Relaxed point defects in ZrNb2C3 (C2/m)

Each is one defect in a periodic cell, named by the atoms that it adds and removes. Nearby atoms may have rearranged, and its site needn't be the most stable one. Unless it was free, the lattice is the bulk crystal's, which may come from another functional.

One interstitial H atom (C24HNb16Zr8), relaxed in r2SCAN with the lattice free:
49
Lattice="4.6575 -4.8137 -5.2745 9.3233 0.0272 -10.5667 1.8596 9.6369 10.5347" pbc="T T T"
C 11.205 -1.566 -11.926
Nb 12.086 0.033 -10.55
C 10.277 0.032 -9.207
Nb 11.148 1.746 -8.053
Nb 8.397 -3.198 -7.916
Nb 8.44 0.033 -7.943
C 6.505 0.019 -6.667
C 9.344 1.601 -6.655
C 12.128 3.252 -6.654
C 6.537 -3.222 -6.646
C 9.341 -1.564 -6.635
H 11.518 0.842 -6.33
Zr 7.449 -1.599 -5.322
Zr 7.457 1.626 -5.306
Zr 10.251 3.224 -5.321
Nb 13.019 4.847 -5.279
Nb 4.668 0.002 -5.238
C 5.578 -1.573 -3.955
C 8.388 0.009 -3.922
C 5.582 1.603 -3.943
C 8.379 3.258 -3.945
C 11.217 4.839 -3.942
Nb 6.595 0.024 -2.672
Nb 9.317 1.633 -2.65
Nb 6.522 3.177 -2.669
Nb 9.389 4.836 -2.697
Nb 12.106 6.476 -2.67
Nb 3.707 -1.584 -2.644
C 4.625 0.002 -1.383
C 7.462 1.6 -1.363
C 10.258 3.259 -1.381
C 7.482 4.785 -1.411
C 10.27 6.426 -1.383
Zr 5.582 1.6 -0.022
Zr 8.4 3.205 -0.015
Zr 8.442 6.459 0.001
Zr 11.191 8.059 -0.044
Nb 5.491 4.77 0.147
C 3.714 1.583 1.335
C 6.511 3.23 1.341
C 9.338 4.834 1.344
C 6.514 6.405 1.322
C 9.318 8.072 1.323
Nb 4.641 3.207 2.632
Nb 7.488 4.83 2.61
Nb 7.448 8.032 2.616
C 5.564 4.822 3.89
Zr 6.509 6.428 5.225
C 4.649 6.399 6.612
